Relaxed structures from a DFT study of the etch step (*Si)2(*SiH)SiH + H2O(g) + H2O(g) → (*Si)2(*SiH)Si(OH) + H2(g) + H2O(g) (H2O replacing H, with a second H2O as the proton's relay) on Si(100)-(2×1), with one H on each dimer atom

They can include metastable forms and reference structures, such as a clean host or a free molecule. Learned potentials proposed many of the starting structures, and made any amorphous part.

A slab (H28O2Si56), relaxed in r2SCAN+rVV10 with the first 32 atoms held:
86
Lattice="10.8715 0 0 0 10.8715 0 0 0 25" pbc="T T F"
H 0.806 0.806 6.005
H 6.239 0.804 6
H 1.912 1.912 6.005
H 7.35 1.914 6
H 3.524 3.524 6.005
H 8.957 3.522 6
H 4.63 4.63 6.005
H 10.068 4.632 6
H 0.804 6.239 6
H 6.242 6.242 6.005
H 7.348 7.348 6.005
H 1.914 7.35 6
H 3.522 8.957 6
H 8.959 8.959 6.005
H 4.632 10.068 6
H 10.066 10.066 6.005
Si 0 0 6.928
Si 5.436 0 6.928
Si 2.718 2.718 6.928
Si 8.154 2.718 6.928
Si 0 5.436 6.928
Si 5.436 5.436 6.928
Si 2.718 8.154 6.928
Si 8.154 8.154 6.928
Si 4.077 1.359 8.287
Si 9.513 1.359 8.287
Si 1.359 4.077 8.287
Si 6.795 4.077 8.287
Si 4.077 6.795 8.287
Si 9.513 6.795 8.287
Si 1.359 9.513 8.287
Si 6.795 9.513 8.287
Si 8.131 0.023 9.642
Si 5.458 2.697 9.643
Si 10.85 2.742 9.642
Si 8.177 5.415 9.643
Si 2.696 5.459 9.646
Si 0.025 8.13 9.645
Si 5.41 8.176 9.643
Si 2.74 10.845 9.642
Si 1.359 1.357 10.914
Si 4.08 4.08 10.922
Si 6.791 6.793 10.917
Si 9.514 9.515 10.918
Si 6.793 1.358 11.08
Si 9.521 4.087 11.08
Si 1.364 6.798 11.088
Si 4.065 9.5 11.084
Si 2.719 2.714 12.228
Si 5.428 5.448 12.244
Si 8.15 8.155 12.228
Si 0.006 10.87 12.235
Si 8.159 2.727 12.467
Si 0.009 5.442 12.493
Si 2.715 8.145 12.508
Si 5.428 10.86 12.468
Si 9.584 1.294 13.708
Si 4.003 1.422 13.71
Si 1.451 4.003 13.726
Si 6.728 4.152 13.711
Si 9.439 6.883 13.724
Si 6.855 9.432 13.712
Si 1.274 9.583 13.742
Si 4.148 6.714 13.763
Si 2.21 0.508 14.938
Si 0.509 2.211 14.926
Si 4.956 3.194 14.923
Si 7.644 5.95 14.929
Si 10.32 8.702 14.938
Si 8.625 10.394 14.917
Si 3.261 4.887 14.951
Si 5.94 7.652 14.961
H 2.583 0.147 16.342
H 0.133 2.594 16.328
H 5.339 2.809 16.314
H 8.042 5.567 16.325
O 2.494 7.808 16.334
H 8.249 10.774 16.313
H 2.925 5.173 16.373
H 5.601 8.035 16.361
H 10.618 8.379 16.364
H 1.769 7.193 16.529
H 0.486 4.839 16.731
O 0.334 5.787 16.656
H 10.247 5.89 16.652
H 2.236 8.633 16.755

A slab (H28O2Si56), relaxed in r2SCAN+rVV10 with the first 32 atoms held:
86
Lattice="10.8715 0 0 0 10.8715 0 0 0 25" pbc="T T F"
H 0.806 0.806 6.005
H 6.239 0.804 6
H 1.912 1.912 6.005
H 7.35 1.914 6
H 3.524 3.524 6.005
H 8.957 3.522 6
H 4.63 4.63 6.005
H 10.068 4.632 6
H 0.804 6.239 6
H 6.242 6.242 6.005
H 7.348 7.348 6.005
H 1.914 7.35 6
H 3.522 8.957 6
H 8.959 8.959 6.005
H 4.632 10.068 6
H 10.066 10.066 6.005
Si 0 0 6.928
Si 5.436 0 6.928
Si 2.718 2.718 6.928
Si 8.154 2.718 6.928
Si 0 5.436 6.928
Si 5.436 5.436 6.928
Si 2.718 8.154 6.928
Si 8.154 8.154 6.928
Si 4.077 1.359 8.287
Si 9.513 1.359 8.287
Si 1.359 4.077 8.287
Si 6.795 4.077 8.287
Si 4.077 6.795 8.287
Si 9.513 6.795 8.287
Si 1.359 9.513 8.287
Si 6.795 9.513 8.287
Si 8.131 0.022 9.642
Si 5.456 2.696 9.643
Si 10.849 2.742 9.644
Si 8.179 5.413 9.643
Si 2.694 5.459 9.644
Si 0.024 8.127 9.643
Si 5.413 8.177 9.643
Si 2.74 10.851 9.643
Si 1.362 1.364 10.92
Si 4.071 4.074 10.92
Si 6.799 6.796 10.916
Si 9.512 9.507 10.914
Si 6.794 1.36 11.08
Si 9.519 4.084 11.086
Si 1.354 6.788 11.086
Si 4.074 9.513 11.082
Si 2.704 2.732 12.249
Si 5.439 5.435 12.225
Si 8.158 8.151 12.238
Si 0.003 10.864 12.223
Si 5.434 0.002 12.479
Si 8.157 2.721 12.475
Si 0 5.437 12.504
Si 2.713 8.151 12.479
Si 9.587 1.276 13.703
Si 3.999 1.436 13.718
Si 6.721 4.152 13.718
Si 4.156 6.719 13.711
Si 9.442 6.878 13.741
Si 6.87 9.442 13.718
Si 1.277 9.581 13.723
Si 1.424 4.01 13.765
Si 2.212 0.497 14.932
Si 0.501 2.188 14.931
Si 4.933 3.224 14.935
Si 3.241 4.934 14.94
Si 7.633 5.954 14.931
Si 5.934 7.656 14.934
Si 8.658 10.372 14.935
Si 10.359 8.671 14.958
H 2.585 0.13 16.333
H 0.08 2.485 16.334
H 5.309 2.849 16.334
H 2.93 5.343 16.342
O 0.085 5.431 16.321
H 7.98 5.577 16.339
H 5.556 8.029 16.33
H 8.28 10.77 16.325
H 10.729 8.331 16.36
H 10.056 5.52 16.647
H 0.553 4.932 17.014
H 1.409 2.961 17.923
O 1.492 3.864 18.25
H 2.432 4.063 18.192

A slab (H28O2Si56), relaxed in r2SCAN+rVV10 with the first 32 atoms held:
86
Lattice="10.8715 0 0 0 10.8715 0 0 0 25" pbc="T T F"
H 0.806 0.806 6.005
H 6.239 0.804 6
H 1.912 1.912 6.005
H 7.35 1.914 6
H 3.524 3.524 6.005
H 8.957 3.522 6
H 4.63 4.63 6.005
H 10.068 4.632 6
H 0.804 6.239 6
H 6.242 6.242 6.005
H 7.348 7.348 6.005
H 1.914 7.35 6
H 3.522 8.957 6
H 8.959 8.959 6.005
H 4.632 10.068 6
H 10.066 10.066 6.005
Si 0 0 6.928
Si 5.436 0 6.928
Si 2.718 2.718 6.928
Si 8.154 2.718 6.928
Si 0 5.436 6.928
Si 5.436 5.436 6.928
Si 2.718 8.154 6.928
Si 8.154 8.154 6.928
Si 4.077 1.359 8.287
Si 9.513 1.359 8.287
Si 1.359 4.077 8.287
Si 6.795 4.077 8.287
Si 4.077 6.795 8.287
Si 9.513 6.795 8.287
Si 1.359 9.513 8.287
Si 6.795 9.513 8.287
Si 8.13 0.026 9.643
Si 5.458 2.7 9.644
Si 10.846 2.741 9.644
Si 8.172 5.413 9.644
Si 2.697 5.458 9.645
Si 0.029 8.129 9.641
Si 5.413 8.175 9.645
Si 2.742 10.843 9.641
Si 1.36 1.355 10.909
Si 4.081 4.083 10.924
Si 6.788 6.79 10.925
Si 9.518 9.512 10.908
Si 6.795 1.366 11.083
Si 9.505 4.077 11.083
Si 1.362 6.795 11.086
Si 4.076 9.509 11.086
Si 10.869 0.003 12.229
Si 2.722 2.709 12.22
Si 8.163 8.15 12.218
Si 5.423 5.448 12.261
Si 5.437 0.004 12.475
Si 8.144 2.728 12.495
Si 10.87 5.432 12.476
Si 2.725 8.146 12.496
Si 9.587 1.287 13.722
Si 4.011 1.443 13.723
Si 1.44 3.996 13.698
Si 6.705 4.16 13.75
Si 9.433 6.863 13.72
Si 6.878 9.436 13.694
Si 1.283 9.589 13.719
Si 4.142 6.723 13.777
Si 2.209 0.516 14.924
Si 0.507 2.22 14.932
Si 5.957 7.673 14.945
Si 10.356 8.665 14.925
Si 8.653 10.367 14.931
Si 4.913 3.229 14.972
Si 3.198 4.914 14.959
Si 7.642 5.957 14.955
H 2.583 0.136 16.327
H 0.141 2.598 16.33
H 2.698 5.228 16.324
H 5.659 8.167 16.319
H 10.73 8.289 16.329
H 8.274 10.734 16.328
H 5.286 2.823 16.356
H 8.037 5.595 16.35
H 1.984 7.816 16.83
O 2.935 7.973 16.844
H 3.024 8.929 16.768
H 4.296 6.561 17.4
O 4.91 5.816 17.482
H 5.678 6.18 17.93

A slab (H24OSi56), relaxed in r2SCAN+rVV10 with the first 32 atoms held:
81
Lattice="10.8715 0 0 0 10.8715 0 0 0 25" pbc="T T F"
H 0.806 0.806 6.005
H 6.239 0.804 6
H 1.912 1.912 6.005
H 7.35 1.914 6
H 3.524 3.524 6.005
H 8.957 3.522 6
H 4.63 4.63 6.005
H 10.068 4.632 6
H 0.804 6.239 6
H 6.242 6.242 6.005
H 7.348 7.348 6.005
H 1.914 7.35 6
H 3.522 8.957 6
H 8.959 8.959 6.005
H 4.632 10.068 6
H 10.066 10.066 6.005
Si 0 0 6.928
Si 5.436 0 6.928
Si 2.718 2.718 6.928
Si 8.154 2.718 6.928
Si 0 5.436 6.928
Si 5.436 5.436 6.928
Si 2.718 8.154 6.928
Si 8.154 8.154 6.928
Si 4.077 1.359 8.287
Si 9.513 1.359 8.287
Si 1.359 4.077 8.287
Si 6.795 4.077 8.287
Si 4.077 6.795 8.287
Si 9.513 6.795 8.287
Si 1.359 9.513 8.287
Si 6.795 9.513 8.287
Si 8.13 0.023 9.643
Si 5.46 2.694 9.643
Si 10.849 2.741 9.643
Si 8.175 5.413 9.644
Si 2.695 5.459 9.643
Si 0.024 8.13 9.643
Si 5.412 8.177 9.643
Si 2.741 10.85 9.644
Si 1.361 1.363 10.92
Si 4.078 4.076 10.916
Si 6.791 6.793 10.92
Si 9.513 9.512 10.916
Si 6.796 1.358 11.085
Si 9.511 4.076 11.082
Si 1.359 6.795 11.083
Si 4.077 9.514 11.082
Si 0.001 0.001 12.231
Si 2.724 2.72 12.237
Si 5.433 5.43 12.238
Si 8.153 8.153 12.231
Si 8.156 2.716 12.485
Si 0 5.433 12.481
Si 2.721 8.154 12.481
Si 5.437 10.869 12.486
Si 9.592 1.281 13.726
Si 4.006 1.434 13.728
Si 1.437 4.005 13.727
Si 6.72 4.148 13.728
Si 4.147 6.716 13.729
Si 9.435 6.868 13.72
Si 6.872 9.432 13.726
Si 1.286 9.591 13.72
Si 2.213 0.508 14.943
Si 0.51 2.211 14.943
Si 4.937 3.218 14.95
Si 7.646 5.942 14.943
Si 5.942 7.643 14.943
Si 10.366 8.659 14.935
Si 8.662 10.362 14.944
Si 3.231 4.921 14.967
H 2.587 0.126 16.338
H 0.13 2.586 16.337
H 5.309 2.845 16.347
H 8.028 5.566 16.337
H 5.568 8.024 16.337
H 10.75 8.275 16.329
H 8.29 10.735 16.34
O 2.89 5.257 16.556
H 2.177 5.874 16.736

A slab (H24OSi56), relaxed in r2SCAN+rVV10 with the first 32 atoms held:
81
Lattice="10.8715 0 0 0 10.8715 0 0 0 25" pbc="T T F"
H 0.806 0.806 6.006
H 6.239 0.804 6
H 1.912 1.912 6.006
H 7.35 1.914 6
H 3.524 3.524 6.006
H 8.957 3.522 6
H 4.63 4.63 6.006
H 10.068 4.632 6
H 0.804 6.239 6
H 6.242 6.242 6.006
H 7.348 7.348 6.006
H 1.914 7.35 6
H 3.522 8.957 6
H 8.959 8.959 6.006
H 4.632 10.068 6
H 10.066 10.066 6.006
Si 0 0 6.928
Si 5.436 0 6.928
Si 2.718 2.718 6.928
Si 8.154 2.718 6.928
Si 0 5.436 6.928
Si 5.436 5.436 6.928
Si 2.718 8.154 6.928
Si 8.154 8.154 6.928
Si 4.077 1.359 8.287
Si 9.513 1.359 8.287
Si 1.359 4.077 8.287
Si 6.795 4.077 8.287
Si 4.077 6.795 8.287
Si 9.513 6.795 8.287
Si 1.359 9.513 8.287
Si 6.795 9.513 8.287
Si 8.131 0.023 9.644
Si 5.46 2.693 9.643
Si 10.849 2.742 9.644
Si 8.175 5.414 9.644
Si 2.695 5.459 9.644
Si 0.024 8.13 9.644
Si 5.412 8.177 9.644
Si 2.74 10.852 9.644
Si 1.36 1.363 10.921
Si 4.077 4.075 10.916
Si 6.792 6.794 10.92
Si 9.513 9.512 10.918
Si 6.796 1.358 11.085
Si 9.512 4.077 11.082
Si 1.359 6.795 11.084
Si 4.077 9.515 11.082
Si 0.002 -0.001 12.233
Si 2.724 2.719 12.239
Si 5.436 5.427 12.235
Si 8.154 8.152 12.234
Si 8.158 2.715 12.484
Si 10.87 5.435 12.483
Si 2.719 8.157 12.481
Si 5.436 10.87 12.486
Si 9.593 1.281 13.726
Si 4.006 1.434 13.73
Si 1.431 4.002 13.727
Si 6.722 4.146 13.726
Si 4.148 6.717 13.72
Si 9.438 6.871 13.726
Si 6.874 9.436 13.726
Si 1.285 9.59 13.726
Si 2.213 0.508 14.946
Si 0.509 2.209 14.949
Si 4.93 3.227 14.943
Si 7.649 5.938 14.941
Si 5.945 7.64 14.935
Si 10.369 8.659 14.946
Si 8.665 10.362 14.944
Si 3.21 4.933 14.952
H 2.59 0.128 16.34
H 0.127 2.584 16.341
H 5.303 2.858 16.343
H 8.02 5.566 16.339
H 5.566 8.011 16.333
H 10.746 8.281 16.34
H 8.286 10.74 16.339
O 2.679 5.329 16.474
H 3.302 5.777 17.052

A slab (H24OSi56), relaxed in r2SCAN+rVV10 with the first 32 atoms held:
81
Lattice="10.8715 0 0 0 10.8715 0 0 0 25" pbc="T T F"
H 0.806 0.806 6.005
H 6.239 0.804 6
H 1.912 1.912 6.005
H 7.35 1.914 6
H 3.524 3.524 6.005
H 8.957 3.522 6
H 4.63 4.63 6.005
H 10.068 4.632 6
H 0.804 6.239 6
H 6.242 6.242 6.005
H 7.348 7.348 6.005
H 1.914 7.35 6
H 3.522 8.957 6
H 8.959 8.959 6.005
H 4.632 10.068 6
H 10.066 10.066 6.005
Si 0 0 6.928
Si 5.436 0 6.928
Si 2.718 2.718 6.928
Si 8.154 2.718 6.928
Si 0 5.436 6.928
Si 5.436 5.436 6.928
Si 2.718 8.154 6.928
Si 8.154 8.154 6.928
Si 4.077 1.359 8.287
Si 9.513 1.359 8.287
Si 1.359 4.077 8.287
Si 6.795 4.077 8.287
Si 4.077 6.795 8.287
Si 9.513 6.795 8.287
Si 1.359 9.513 8.287
Si 6.795 9.513 8.287
Si 8.131 0.023 9.643
Si 5.461 2.693 9.643
Si 10.848 2.742 9.643
Si 8.174 5.414 9.643
Si 2.695 5.459 9.643
Si 0.024 8.13 9.643
Si 5.412 8.176 9.643
Si 2.741 10.85 9.643
Si 1.36 1.362 10.919
Si 4.079 4.076 10.915
Si 6.791 6.793 10.921
Si 9.513 9.512 10.917
Si 6.796 1.358 11.085
Si 9.51 4.077 11.081
Si 1.359 6.795 11.084
Si 4.077 9.513 11.082
Si 0.002 0 12.233
Si 2.726 2.717 12.235
Si 5.434 5.43 12.238
Si 8.154 8.152 12.232
Si 8.156 2.718 12.485
Si 10.868 5.435 12.481
Si 2.718 8.155 12.482
Si 5.439 10.867 12.484
Si 9.59 1.281 13.725
Si 4.009 1.432 13.725
Si 1.438 4.006 13.718
Si 6.72 4.148 13.729
Si 4.152 6.723 13.726
Si 9.436 6.87 13.725
Si 6.873 9.433 13.726
Si 1.283 9.588 13.725
Si 2.216 0.505 14.94
Si 0.515 2.209 14.934
Si 4.927 3.224 14.942
Si 7.646 5.941 14.944
Si 5.944 7.645 14.947
Si 10.367 8.658 14.945
Si 8.664 10.361 14.944
Si 3.221 4.945 14.952
H 2.588 0.132 16.338
H 0.144 2.589 16.332
H 5.296 2.852 16.341
H 8.026 5.565 16.338
H 5.569 8.026 16.34
H 10.745 8.28 16.339
H 8.286 10.739 16.338
O 2.825 5.473 16.475
H 2.35 4.859 17.041
